Relaxed structures: P63/mmc AuSn(10-11) on Im-3m Ta(100)

3 cells of AuSn(10-11) on 8 of Ta(100), with [01-1-1] along [01-1]; the film is strained by +1.3% and −2.1% in the plane and +0.7% along its normal. The learned potential PET-MAD placed the film on the substrate, for up to three pairs of terminations. DFT then relaxed up to 6 Å on each side of the interface, with the rest of the substrate held and the rest of the film rigid, and the same atoms of each slab alone.

The interface (24 Au, 24 Sn and 56 Ta atoms), relaxed in r2SCAN+rVV10:
104
Lattice="6.588 6.588 0 -6.588 6.588 0 0 0 35.84" pbc="T T F"
Ta -0.006 3.293 6.934
Ta 3.288 3.293 6.934
Ta -3.3 6.587 6.934
Ta -0.006 6.587 6.934
Ta 3.288 6.587 6.934
Ta 6.582 6.587 6.934
Ta -0.006 9.881 6.934
Ta 3.288 9.881 6.934
Ta 1.643 1.644 8.374
Ta -1.651 4.938 8.374
Ta 1.643 4.938 8.374
Ta 4.937 4.938 8.374
Ta -1.651 8.232 8.374
Ta 1.643 8.232 8.374
Ta 4.937 8.232 8.374
Ta 1.643 11.526 8.374
Ta -0.002 3.292 10.041
Ta 3.292 3.292 10.041
Ta -3.296 6.586 10.041
Ta -0.002 6.586 10.041
Ta 3.292 6.586 10.041
Ta 6.586 6.586 10.041
Ta -0.002 9.88 10.041
Ta 3.292 9.88 10.041
Ta -1.647 1.647 11.719
Ta 1.647 1.647 11.719
Ta -4.941 4.941 11.719
Ta -1.647 4.941 11.719
Ta 1.647 4.941 11.719
Ta 4.941 4.941 11.719
Ta -1.647 8.235 11.719
Ta 1.647 8.235 11.719
Ta -3.288 3.295 13.376
Ta 0.004 3.288 13.373
Ta 3.298 3.3 13.39
Ta -6.583 6.584 13.383
Ta -3.288 6.592 13.376
Ta 0.004 6.599 13.374
Ta 3.298 6.589 13.391
Ta 0.006 9.891 13.383
Ta -4.886 4.944 15.038
Ta -1.64 4.942 14.983
Ta 1.64 4.947 15.012
Ta -4.92 8.246 15.008
Ta 1.665 8.229 15.011
Ta 4.941 8.223 15.011
Ta -1.648 8.255 15.011
Ta 4.925 4.945 15.058
Ta -6.532 6.594 16.548
Ta 0.061 9.884 16.548
Ta -0.022 3.314 16.584
Ta 3.247 3.308 16.645
Ta -3.207 6.593 16.649
Ta -0.035 6.573 16.587
Ta -3.216 3.293 16.654
Ta 3.255 6.587 16.652
Au -1.513 1.545 18.188
Au 1.588 1.62 18.171
Au 1.574 8.252 18.173
Au -1.53 8.363 18.183
Au -1.563 4.928 18.315
Au 1.556 4.954 18.26
Sn -1.555 11.527 18.331
Sn -4.896 4.957 18.406
Sn 0.092 3.08 19.964
Au 3.347 6.417 20.04
Sn 0.05 6.808 19.957
Au 3.315 3.515 20.066
Sn -3.259 7.289 20.095
Sn 3.316 9.235 20.06
Au -4.238 4.959 21.151
Sn 4.791 7.126 22.346
Sn 2.094 4.957 22.375
Sn -1.794 9.363 22.353
Sn -1.777 4.95 22.485
Au 0.14 7.046 22.649
Au 0.135 2.859 22.655
Au 0.053 11.537 22.67
Sn -4.874 7.221 22.872
Sn 1.724 9.268 22.861
Au -2.326 2.754 24.152
Au 4.262 4.95 24.152
Au -2.326 7.146 24.152
Sn 0.118 2.748 25.564
Sn 0.118 7.14 25.564
Sn 0.118 11.532 25.564
Au 1.933 4.946 25.734
Au -4.655 7.142 25.734
Au 1.933 9.338 25.734
Sn -2.859 4.949 25.9
Sn 3.729 7.145 25.9
Sn -2.859 9.341 25.9
Au -0.419 0.549 27.331
Au -0.419 4.941 27.331
Au -0.419 9.334 27.331
Au -2.98 4.935 28.721
Sn 2.031 4.933 28.674
Sn -4.557 7.129 28.674
Au 3.608 7.131 28.721
Au -2.98 9.327 28.721
Sn 2.031 9.325 28.674
Sn -1.11 2.746 29.04
Sn -1.11 7.138 29.04
Sn -1.11 11.53 29.04

The strained slab of P63/mmc AuSn(10-11) alone (24 Au and 24 Sn atoms), relaxed in r2SCAN+rVV10:
48
Lattice="6.588 6.588 0 -6.588 6.588 0 0 0 24" pbc="T T F"
Au 0.507 0.557 6.635
Au 0.508 4.949 6.636
Au 0.508 9.341 6.637
Sn 3.009 4.95 7.388
Sn -3.579 7.145 7.389
Sn 3.01 9.341 7.388
Au -1.965 4.949 7.865
Au 4.623 7.145 7.865
Au -1.966 9.341 7.865
Sn -0.229 2.753 8.028
Sn -0.23 7.145 8.029
Sn -0.23 11.538 8.029
Au 2.277 2.753 9.307
Au -4.311 4.951 9.307
Au 2.277 7.145 9.307
Sn -1.834 4.95 10.732
Sn 4.754 7.146 10.732
Sn -1.835 9.342 10.732
Au -0.008 2.754 10.914
Au -0.007 7.146 10.914
Au -0.007 11.537 10.914
Sn 1.827 4.949 11.061
Sn -4.761 7.146 11.062
Sn 1.828 9.341 11.06
Au -2.311 2.755 12.48
Au 4.277 4.951 12.48
Au -2.311 7.147 12.48
Sn 0.133 2.749 13.892
Sn 0.133 7.141 13.892
Sn 0.133 11.533 13.892
Au 1.948 4.947 14.062
Au -4.64 7.143 14.062
Au 1.948 9.339 14.062
Sn -2.844 4.95 14.228
Sn 3.744 7.146 14.228
Sn -2.844 9.342 14.228
Au -0.404 0.55 15.659
Au -0.404 4.942 15.659
Au -0.404 9.334 15.659
Au -2.965 4.935 17.049
Sn 2.046 4.933 17.002
Sn -4.542 7.129 17.002
Au 3.623 7.131 17.049
Au -2.965 9.327 17.049
Sn 2.046 9.325 17.002
Sn -1.095 2.746 17.367
Sn -1.095 7.138 17.367
Sn -1.095 11.53 17.367

The interface (24 Au, 24 Sn and 56 Ta atoms), relaxed in r2SCAN+rVV10:
104
Lattice="6.588 6.588 0 -6.588 6.588 0 0 0 35.84" pbc="T T F"
Ta -0.006 3.293 6.841
Ta 3.288 3.293 6.841
Ta -3.3 6.587 6.841
Ta -0.006 6.587 6.841
Ta 3.288 6.587 6.841
Ta 6.582 6.587 6.841
Ta -0.006 9.881 6.841
Ta 3.288 9.881 6.841
Ta 1.643 1.644 8.281
Ta -1.651 4.938 8.281
Ta 1.643 4.938 8.281
Ta 4.937 4.938 8.281
Ta -1.651 8.232 8.281
Ta 1.643 8.232 8.281
Ta 4.937 8.232 8.281
Ta 1.643 11.526 8.281
Ta -0.002 3.292 9.947
Ta 3.292 3.292 9.947
Ta -3.296 6.586 9.947
Ta -0.002 6.586 9.947
Ta 3.292 6.586 9.947
Ta 6.586 6.586 9.947
Ta -0.002 9.88 9.947
Ta 3.292 9.88 9.947
Ta -1.647 1.647 11.625
Ta 1.647 1.647 11.625
Ta -4.941 4.941 11.625
Ta -1.647 4.941 11.625
Ta 1.647 4.941 11.625
Ta 4.941 4.941 11.625
Ta -1.647 8.235 11.625
Ta 1.647 8.235 11.625
Ta -0.013 0.013 13.281
Ta -3.274 3.283 13.277
Ta -0.009 3.308 13.291
Ta 3.292 3.315 13.281
Ta -3.277 6.599 13.267
Ta -0.003 6.598 13.297
Ta 3.309 6.609 13.296
Ta 0 9.88 13.272
Ta -4.92 4.932 14.835
Ta -1.613 1.648 14.949
Ta 1.625 1.639 14.903
Ta -1.637 4.968 14.948
Ta 1.631 4.997 14.94
Ta -1.647 8.253 14.876
Ta -1.64 11.532 14.94
Ta 1.644 8.245 14.964
Ta 3.207 3.263 16.413
Ta 0.076 3.34 16.523
Ta -3.327 3.367 16.496
Ta -3.353 6.586 16.477
Ta 3.341 6.617 16.491
Ta 0.075 9.947 16.534
Ta -0.082 6.678 16.564
Ta 0.144 13.001 16.577
Au -1.812 8.363 18.041
Sn -1.544 1.694 18.084
Sn 1.65 4.995 18.202
Sn -1.723 11.31 18.24
Sn -1.76 4.998 18.336
Sn 1.615 8.325 18.319
Au -4.697 4.92 18.363
Sn -4.764 8.125 18.424
Au 3.531 6.687 19.636
Au -0.317 6.844 19.847
Au -0.023 2.352 20.274
Au -0.012 11.258 20.341
Sn -4.102 4.624 21.356
Sn -4.166 9.007 21.526
Au 4.138 4.68 21.688
Sn 1.837 6.832 21.656
Au 4.149 8.928 21.679
Au -2.368 6.831 21.779
Sn -0.662 4.605 21.878
Sn -0.648 9.027 21.904
Sn 5.954 6.807 22.042
Au 1.862 4.629 23.304
Au -4.726 6.825 23.304
Au 1.862 9.021 23.304
Sn -2.254 2.43 24.65
Sn 4.334 4.626 24.65
Sn -2.254 6.822 24.65
Au -0.448 4.629 24.874
Au 6.14 6.825 24.874
Au -0.448 9.021 24.874
Sn 1.334 2.433 25.049
Sn 1.333 6.825 25.049
Sn 1.334 11.217 25.049
Au -2.797 4.623 26.411
Au 3.791 6.819 26.411
Au -2.797 9.015 26.411
Sn -0.265 4.616 27.718
Sn 6.323 6.812 27.718
Sn -0.266 9.008 27.718
Au 1.489 2.421 27.979
Au 1.489 6.813 27.979
Au 1.489 11.205 27.979
Sn 3.126 4.619 28.288
Sn -3.462 6.815 28.288
Sn 3.126 9.011 28.288
Au -1.001 2.418 29.167
Au -1.001 6.81 29.167
Au -1.001 11.202 29.167

The strained slab of P63/mmc AuSn(10-11) alone (24 Au and 24 Sn atoms), relaxed in r2SCAN+rVV10:
48
Lattice="6.588 6.588 0 -6.588 6.588 0 0 0 24" pbc="T T F"
Sn 0.616 4.631 6.556
Sn -5.973 6.827 6.555
Sn 0.615 9.024 6.555
Au -4.118 4.633 7.003
Sn 4.019 4.633 7.02
Sn -2.57 6.829 7.021
Au 2.47 6.828 7.003
Au -4.117 9.025 7.003
Sn 4.018 9.025 7.022
Au -0.107 2.434 8.253
Au -0.107 6.827 8.254
Au -0.107 11.219 8.254
Sn 2.308 2.433 9.772
Sn -4.279 4.629 9.772
Sn 2.309 6.825 9.772
Au -2.425 2.434 9.911
Au 4.163 4.63 9.91
Au -2.425 6.826 9.911
Sn -0.57 4.63 10.045
Sn 6.018 6.827 10.045
Sn -0.57 9.022 10.046
Au 1.863 4.629 11.514
Au -4.725 6.825 11.514
Au 1.863 9.021 11.514
Sn -2.254 2.43 12.86
Sn 4.334 4.626 12.86
Sn -2.254 6.822 12.86
Au -0.448 4.629 13.084
Au 6.14 6.825 13.084
Au -0.448 9.021 13.084
Sn 1.334 2.433 13.259
Sn 1.334 6.825 13.259
Sn 1.334 11.217 13.259
Au -2.797 4.623 14.621
Au 3.791 6.819 14.621
Au -2.797 9.015 14.621
Sn -0.265 4.616 15.928
Sn 6.323 6.812 15.928
Sn -0.265 9.008 15.928
Au 1.489 2.421 16.189
Au 1.489 6.813 16.189
Au 1.489 11.205 16.189
Sn 3.126 4.619 16.498
Sn -3.462 6.815 16.498
Sn 3.126 9.011 16.498
Au -1.001 2.418 17.377
Au -1.001 6.81 17.377
Au -1.001 11.202 17.377
